Relaxed structures from a DFT study of a Si dangling bond (backed by two Si and one O) near the interface of HfO2/nitrided SiO2 on Si(001)

They can include metastable forms and reference structures, such as a clean host or a free molecule. Learned potentials proposed many of the starting structures, and made any amorphous part.

A periodic cell (H7Hf66N16O244Si248, charge -1), relaxed in HSE06:
581
Lattice="10.8885 10.8885 0 -10.8885 10.8885 0 0.129 1.8907 38.3862" pbc="T T T"
O 0.235 6.117 0.028
O 0.235 17.005 0.027
O 2.218 8.25 0.053
O 2.218 19.138 0.052
Si 1.679 2.232 0.28
Si 7.028 7.469 0.349
Si -1.733 9.763 0.342
Si 9.155 9.763 0.341
Si -4.358 12.134 0.311
Si 6.53 12.134 0.31
Si 1.679 13.12 0.28
Si -0.923 4.99 0.383
Si -3.86 7.469 0.35
Si -0.924 15.879 0.382
Si 3.86 4.429 0.532
Si -6.173 10.552 0.453
Si 4.715 10.551 0.452
Si 3.86 15.318 0.532
Si 1.219 7.169 0.832
Si 1.218 18.057 0.831
Si -8.069 11.454 1.547
Si 2.82 11.454 1.546
Si -5.337 14.022 1.532
Si 5.552 14.022 1.531
Si 0.068 3.271 1.663
Si -2.647 5.96 1.671
Si -5.394 8.688 1.677
Si 5.495 8.688 1.676
Si 0.067 14.159 1.662
Si -2.647 16.849 1.67
Si -0.121 8.753 1.792
Si -2.753 11.306 1.786
Si 8.136 11.306 1.786
Si -0.121 19.642 1.791
Si 2.739 5.869 1.992
Si 2.738 16.758 1.992
Si -4.022 4.538 2.946
Si -4.022 15.427 2.946
Si -1.32 1.872 2.983
Si -9.473 10.108 2.958
Si 1.416 10.108 2.958
Si -6.758 12.773 3.011
Si -1.32 12.761 2.983
Si 4.131 12.772 3.01
Si -1.416 7.337 3.146
Si -6.738 7.35 3.096
Si 4.151 7.35 3.096
Si -1.416 18.226 3.145
Si 1.341 4.508 3.23
Si -4.073 9.953 3.165
Si 6.816 9.953 3.163
Si 1.34 15.396 3.228
Si 0.067 0.542 4.369
Si -2.683 3.22 4.369
Si -5.352 5.937 4.374
Si 5.536 5.936 4.374
Si -8.153 8.721 4.382
Si 2.736 8.721 4.382
Si -5.453 11.385 4.412
Si 0.067 11.43 4.369
Si 5.437 11.384 4.412
Si -2.684 14.109 4.369
Si 2.789 3.18 4.474
Si -0.018 5.958 4.47
Si -2.722 8.653 4.537
Si 8.166 8.654 4.537
Si 2.788 14.068 4.472
Si -0.019 16.847 4.47
Si 6.831 12.749 5.731
Si -4.058 12.751 5.731
Si 4.147 15.488 5.747
Si 1.402 1.844 5.813
Si -1.366 4.575 5.798
Si 4.149 4.6 5.75
Si -4.061 7.273 5.843
Si 1.394 7.335 5.753
Si 6.828 7.273 5.842
Si -6.805 10.046 5.792
Si 4.085 10.045 5.791
Si -1.3 10.056 5.752
Si 9.588 10.057 5.752
Si 1.401 12.732 5.812
Si -1.368 15.465 5.798
Si 1.392 18.224 5.753
Si 0.031 3.229 7.146
Si 2.772 5.962 7.096
Si -5.439 8.672 7.147
Si 0.028 8.678 7.118
Si 5.45 8.67 7.149
Si -2.69 11.401 7.095
Si 8.201 11.402 7.096
Si -5.403 14.111 7.113
Si 0.028 14.117 7.144
Si 5.485 14.112 7.108
Si 2.772 16.851 7.092
Si 0.029 19.57 7.119
Si -2.691 5.93 7.189
Si -8.146 11.379 7.184
Si 2.741 11.377 7.182
Si -2.693 16.818 7.191
Si -1.355 1.858 8.482
Si -4.077 4.572 8.498
Si 1.416 4.609 8.475
Si -6.785 7.299 8.494
Si -1.291 7.301 8.511
Si 4.106 7.296 8.498
Si -9.525 10.012 8.504
Si -4.043 10.048 8.479
Si 1.366 10.007 8.501
Si 6.848 10.046 8.479
Si -1.359 12.748 8.48
Si -6.772 12.776 8.501
Si 4.118 12.774 8.496
Si -4.078 15.463 8.502
Si 1.413 15.5 8.471
Si -1.294 18.194 8.509
Si -2.695 3.246 9.835
Si 2.704 8.616 9.832
Si -2.689 8.658 9.829
Si 8.201 8.66 9.836
Si 0 11.382 9.829
Si 10.897 11.391 9.839
Si -2.704 14.126 9.838
Si 2.711 19.517 9.829
Si 2.76 3.264 9.865
Si 5.45 5.92 9.869
Si 0.097 5.954 9.89
Si -5.401 11.42 9.855
Si 5.489 11.42 9.852
Si 2.76 14.153 9.857
Si 0.097 16.848 9.887
Si 5.457 16.816 9.857
Si -6.829 10.017 11.105
Si 4.067 10.002 11.096
Si 1.345 12.787 11.147
Si 1.351 1.903 11.164
Si -1.291 4.562 11.181
Si -4.029 7.265 11.178
Si -1.314 9.988 11.197
Si 6.816 12.846 11.223
Si -4.087 12.851 11.233
Si -1.304 15.462 11.171
Si -4.033 18.154 11.179
Si -1.312 20.882 11.201
Si 4.083 4.624 11.295
Si 1.481 7.257 11.326
Si 4.084 15.52 11.278
Si 1.473 18.165 11.315
Si -5.513 8.591 12.412
Si 5.37 8.583 12.425
Si -8.15 11.425 12.435
Si -2.686 11.429 12.434
Si 2.707 11.387 12.41
Si 8.218 11.441 12.448
Si -2.61 5.928 12.542
Si 0.061 3.265 12.603
Si 0.063 8.623 12.588
Si 0.029 14.134 12.578
Si -2.622 16.812 12.551
Si 0.077 19.535 12.601
Si -5.469 14.186 12.682
Si 5.455 14.219 12.655
Si 2.808 5.915 12.832
Si 2.837 16.846 12.807
Si -4.197 10.095 13.545
Si 6.712 10.081 13.541
Si 1.427 10.035 13.85
Si 3.984 12.764 13.795
Si -1.35 12.699 13.869
Si 9.567 12.706 13.873
Si -7.002 12.851 13.886
Si 1.439 20.961 13.852
Si -1.236 7.243 13.979
Si -4.026 15.583 14.02
Si 6.884 15.595 14.024
Si -1.246 18.149 13.969
Si 1.362 15.455 14.076
Si 1.444 4.461 14.151
Si -6.575 7.335 14.165
Si 4.302 7.306 14.159
Si -3.05 8.498 14.688
Si -3.062 19.372 14.706
Si -5.735 11.215 14.909
Si 5.185 11.156 14.933
Si -2.509 3.342 15.183
Si -7.862 9.016 15.207
Si 3.022 8.981 15.208
Si -10.664 11.539 15.22
Si 0.205 11.519 15.187
Si -2.526 14.235 15.187
Si -4.401 6.72 15.313
Si 2.415 13.722 15.272
Si -4.413 17.591 15.318
Si -0.247 5.556 15.458
Si -0.297 16.482 15.47
O -1.387 4.417 15.602
O -6.741 10.131 15.61
O 4.134 10.112 15.611
O -1.383 15.298 15.593
Si -8.381 13.775 15.68
O -9.635 12.619 15.847
O 1.278 12.622 15.764
H -2.879 9.131 16.005
H 7.992 9.121 16.02
O -4.907 11.881 16.112
O 5.933 11.884 16.145
O -0.532 10.725 16.414
O -0.556 21.577 16.392
H 3.099 14.219 16.487
O 2.279 8.549 16.6
O -3.054 13.63 16.608
O 7.818 13.62 16.591
O 2.284 19.46 16.598
O -3.653 6.746 16.869
O -3.654 17.624 16.872
O -0.069 5.861 17.079
O -0.079 16.76 17.08
Si -3.898 12.396 17.213
Si 6.988 12.39 17.216
Si 9.388 10.383 17.647
O -2.901 11.181 17.58
O 7.975 11.166 17.565
Si -1.495 10.392 17.657
O -6.43 7.819 17.822
O 4.456 7.814 17.826
O -1.661 8.758 17.801
O 2.293 17.169 17.827
O -1.667 19.638 17.807
O 2.298 6.265 17.858
Si 2.828 7.781 17.923
Si 2.83 18.685 17.914
Si -2.933 7.739 17.982
Si -2.937 18.62 17.987
Si 0.87 5.683 18.383
O -4.83 12.909 18.43
O 6.066 12.908 18.439
Si 0.876 16.585 18.378
O -4.082 8.764 18.466
O 6.802 8.757 18.467
O 1.388 4.165 18.811
O 1.409 15.061 18.774
O 4.209 14.841 18.858
O -6.677 14.856 18.887
O -0.799 11.017 18.991
O 10.079 11.025 18.976
Si -5.471 8.232 19.058
Si 5.415 8.226 19.063
O -2.612 6.736 19.27
Si -5.256 14.188 19.29
Si 5.636 14.19 19.292
O -2.614 17.619 19.275
N 2.398 8.348 19.438
N 2.397 19.235 19.434
Si 2.791 15.117 19.642
N -4.003 15.226 19.591
N 6.883 15.231 19.59
Si 2.784 4.22 19.652
O 0.258 6.407 19.721
O 0.263 17.292 19.718
O -8.161 11.082 19.84
O 2.731 11.085 19.84
O -5.168 6.893 19.934
O 5.719 6.888 19.94
O -6.066 9.421 19.96
O 4.823 9.419 19.962
Si -3.866 5.939 20.05
Si -3.868 16.821 20.054
Si -7.665 9.584 20.215
Si 3.224 9.586 20.215
Si -1.304 11.757 20.32
Si 9.582 11.759 20.311
O -2.49 12.803 20.311
O 8.396 12.806 20.311
O 2.77 5.508 20.604
O 2.783 16.416 20.571
O -8.049 13.775 20.677
O 2.836 13.794 20.672
O 0.078 1.689 20.9
O 0.081 12.578 20.904
O -5.408 13.573 20.908
O 5.47 13.582 20.905
O -1.105 4.231 21.096
O -1.103 15.118 21.097
Hf 1.801 7.29 21.174
Hf 1.804 18.182 21.174
O -1.487 10.603 21.424
O 9.402 10.598 21.409
Hf -3.151 14.43 21.429
Hf 7.741 14.436 21.429
Hf -1.139 6.344 21.471
Hf -1.14 17.229 21.478
O -0.116 8.271 21.586
Hf -8.95 11.536 21.568
Hf 1.936 11.524 21.574
O -0.117 19.155 21.584
N -3.296 5.716 21.653
Si -6.806 13.652 21.727
Si 4.073 13.66 21.726
N -3.296 16.6 21.657
N -8.202 9.443 21.849
N 2.686 9.448 21.849
Si -0.289 3.035 21.863
Si -0.288 13.923 21.868
O -2.55 8.223 21.963
O -2.551 19.11 21.962
Si -1.301 9.21 22.174
Si -1.302 20.098 22.167
O 0.638 5.905 22.299
O 0.645 16.789 22.294
O -7.284 12.292 22.487
O 3.595 12.299 22.484
O 1.064 3.339 22.622
O 1.065 14.227 22.627
O -1.555 13.397 22.734
O 9.332 13.399 22.731
O 2.984 6.768 22.848
O -6.805 14.865 22.797
O 4.079 14.87 22.799
O 2.984 17.651 22.846
O -5.403 8.166 23.047
O 5.485 8.167 23.045
Hf -3.761 7.146 23.241
Hf -3.763 18.035 23.241
Hf 2.155 4.966 23.378
O -3.878 14.3 23.386
O 7.01 14.303 23.384
Hf 2.151 15.853 23.39
O -9.515 11.314 23.498
O 1.372 11.313 23.503
O -1.673 6.345 23.649
O -1.669 17.232 23.647
Hf -7.238 8.538 23.656
Hf 3.651 8.541 23.658
O -1.183 9.597 23.749
O -1.184 20.491 23.742
O 1.459 8.378 24.306
O 1.457 19.264 24.307
Hf -2.523 13.196 24.535
Hf 8.366 13.198 24.533
Hf -5.538 15.018 24.539
Hf 5.35 15.019 24.54
Hf -7.814 12.161 24.581
Hf 3.073 12.163 24.583
O -5.945 13.007 24.629
O 4.942 13.009 24.626
O -4.504 5.886 24.757
O -3.776 11.574 24.757
O 7.111 11.576 24.755
O -4.504 16.775 24.756
Hf 0.572 9.999 24.942
Hf 0.572 20.888 24.936
O 1.089 5.654 24.96
O -7.295 10.279 25.031
O 3.596 10.282 25.031
O 1.086 16.544 24.966
O 3.607 4.915 25.127
O -3.385 8.3 25.058
O -1.068 11.838 25.079
O 9.82 11.839 25.076
O -8.836 13.897 25.059
O 2.051 13.9 25.06
O 3.607 15.804 25.131
O -3.384 19.189 25.055
O -0.978 3.66 25.181
O -0.979 14.549 25.184
Hf -0.942 5.651 25.324
Hf -2.57 10.1 25.343
Hf 8.318 10.101 25.339
Hf -0.945 16.539 25.327
O 3.747 7.652 25.491
O 3.744 18.54 25.492
Hf 0.334 2.294 25.96
Hf 1.952 7.233 25.991
O -9.389 11.501 26.004
O 1.501 11.503 26.008
Hf 0.334 13.182 25.963
Hf 1.95 18.124 25.995
O -0.934 9.476 26.283
O -0.935 20.363 26.277
O -3.176 13.477 26.429
O 7.713 13.478 26.427
Hf -3.972 6.865 26.534
Hf -5.109 12.309 26.47
Hf 5.78 12.31 26.469
Hf -3.974 17.755 26.533
O -2.388 5.761 26.618
O -5.557 14.491 26.614
O 5.332 14.491 26.613
O -2.392 16.648 26.619
O -7.228 12.502 26.696
O 3.661 12.504 26.696
O 1.442 9.071 26.75
Hf -7.668 14.673 26.831
Hf 3.221 14.673 26.834
O 1.438 19.961 26.751
O -0.008 6.694 27.033
O -0.012 17.582 27.036
Hf -7.821 10.399 27.19
Hf 3.068 10.399 27.192
O -5.302 8.19 27.34
O 5.586 8.192 27.34
O -3.186 10.898 27.274
O 7.703 10.899 27.272
O -5.787 10.637 27.548
O 5.103 10.638 27.548
O 1.399 3.25 27.591
O 2.623 5.937 27.625
O -0.651 12.7 27.627
O 10.238 12.7 27.625
O 1.399 14.137 27.593
O 2.62 16.825 27.627
O -5.032 16.66 27.931
O 5.857 16.659 27.932
O -2.787 8.224 27.996
Hf -0.796 8.485 27.985
O -2.786 19.114 27.993
Hf -0.794 19.377 27.982
Hf 8.297 12.718 28.25
Hf -2.593 12.717 28.252
O -4.667 12.846 28.416
O 6.223 12.847 28.415
Hf -4.317 9.556 28.533
Hf 6.573 9.557 28.532
Hf 4.399 7.174 28.628
O 3.092 8.794 28.638
Hf 4.399 18.062 28.628
O 3.091 19.682 28.636
O -8.965 11.227 28.668
O 1.924 11.227 28.669
Hf 0.899 5.726 28.849
O -7.004 14.712 28.836
O 3.885 14.712 28.837
Hf -4.954 14.805 28.801
Hf 5.935 14.804 28.802
Hf 0.898 16.615 28.852
Hf -10.159 12.863 29.192
Hf 0.729 12.862 29.194
O 0.559 7.664 29.342
O -0.568 10.014 29.262
O -2.965 14.488 29.336
O 7.924 14.488 29.335
O 0.558 18.554 29.341
O -0.568 20.904 29.261
O -0.183 4.075 29.531
O -0.183 14.963 29.532
O -5.265 8.308 29.837
O 5.625 8.308 29.836
Hf 1.528 9.59 29.929
Hf 1.527 20.479 29.928
O -1.363 12.585 29.964
O 9.526 12.585 29.963
O 2.063 5.668 30.342
O 4.637 6.057 30.342
O -3.517 10.481 30.277
O 7.372 10.482 30.276
O 2.062 16.557 30.344
O 4.636 16.945 30.342
O -8.898 13.758 30.608
O 1.991 13.758 30.609
Hf -7.468 15.263 30.791
Hf 3.42 15.263 30.793
Hf -1.585 3.675 30.91
O 0.834 11.61 30.937
O -5.379 14.46 30.885
O 5.51 14.46 30.885
Hf -1.586 14.563 30.912
O 0.834 22.499 30.936
O -2.064 5.574 31.156
O -7.886 9.8 31.174
O 3.002 9.8 31.175
Hf -1.167 10.921 31.199
O -2.064 16.462 31.157
Hf -1.167 21.81 31.198
O 0.165 9.266 31.637
O 0.165 20.155 31.637
Hf -5.398 7.467 31.73
Hf 5.491 7.467 31.729
Si -4.186 10.664 31.848
Si 6.702 10.665 31.848
N -5.342 11.948 32.057
N 5.547 11.948 32.058
Si -4.86 13.548 32.149
Si 6.029 13.548 32.15
O -3.182 13.656 32.307
O 7.707 13.657 32.307
O 0.155 4.12 32.359
N -5.172 9.385 32.375
N 5.717 9.386 32.375
Hf -9.71 13.158 32.394
Hf 1.178 13.158 32.395
O 0.154 15.008 32.36
Si -2.408 6.382 32.516
O -1.767 7.889 32.546
Si -2.408 17.271 32.516
O -1.767 18.778 32.546
O -3.982 6.489 32.64
O 0.546 6.676 32.63
Hf -6.888 10.467 32.645
Hf 4.001 10.467 32.646
N -0.795 12.646 32.565
N 10.094 12.647 32.563
O -3.982 17.378 32.641
O 0.545 17.565 32.63
Si -0.173 8.134 32.729
N -2.72 10.981 32.655
N 8.169 10.982 32.654
Si -0.173 19.023 32.728
O -7.81 14.753 32.809
O 3.079 14.753 32.81
O 4.019 6.972 32.907
O 4.018 17.858 32.908
Si -2.311 12.489 33.284
Si 8.578 12.49 33.283
Si -0.005 5.352 33.393
Si -0.006 16.241 33.393
O -8.301 12.051 33.488
O 2.587 12.051 33.488
O -5.331 14.319 33.495
O 5.557 14.32 33.496
O -1.6 5.575 33.687
O -1.6 16.464 33.688
O 2.946 9.498 34.021
O 2.946 20.386 34.02
Si -6.759 14.767 34.072
Si 4.13 14.767 34.073
O 0.337 8.677 34.156
O 0.337 19.566 34.155
Si 3.979 6.807 34.503
Si 3.978 17.695 34.504
O 0.708 5.039 34.814
Si 1.83 8.637 34.783
O 0.708 15.927 34.814
Si 1.83 19.525 34.782
O -2.601 12.78 34.87
O 8.288 12.78 34.869
O -9.855 13.399 34.872
O 1.034 13.399 34.871
O -6.64 16.149 34.859
O 4.248 16.148 34.861
O 2.485 7.174 35.009
Si -8.398 12.636 35.016
Si 2.49 12.635 35.016
O 2.484 18.063 35.01
O -5.749 7.688 35.242
O 5.139 7.688 35.241
O -7.228 13.706 35.206
O 3.661 13.705 35.206
Si 0.437 3.776 35.788
Si 0.437 14.665 35.788
O -1.149 3.694 36.002
O -1.149 14.582 36.002
O 1.6 9.262 36.239
O 1.6 20.151 36.238
O -8.352 11.656 36.253
O 2.535 11.656 36.253
Si -2.216 13.404 36.335
Si 8.672 13.404 36.335
Si -5.748 8.333 36.722
Si 5.141 8.332 36.721
O -6.649 9.681 36.674
O 4.239 9.681 36.674
Si -8.16 10.189 36.891
Si 2.728 10.188 36.892
O 1.214 3.717 37.182
O -3.503 13.977 37.163
O 7.385 13.977 37.163
O 1.214 14.606 37.182
O -4.306 8.735 37.324
O 6.582 8.735 37.323
O -1.349 12.381 37.27
O 9.54 12.381 37.269
H -6.286 12.088 37.425
H 4.603 12.088 37.424
H -1.304 6.365 37.472
H -1.305 17.254 37.471
O 4.489 7.227 37.678
O 4.489 18.116 37.679
O 2.915 5.26 38.298
O -2.632 10.471 38.284
O 8.257 10.471 38.283
O 2.915 16.149 38.299
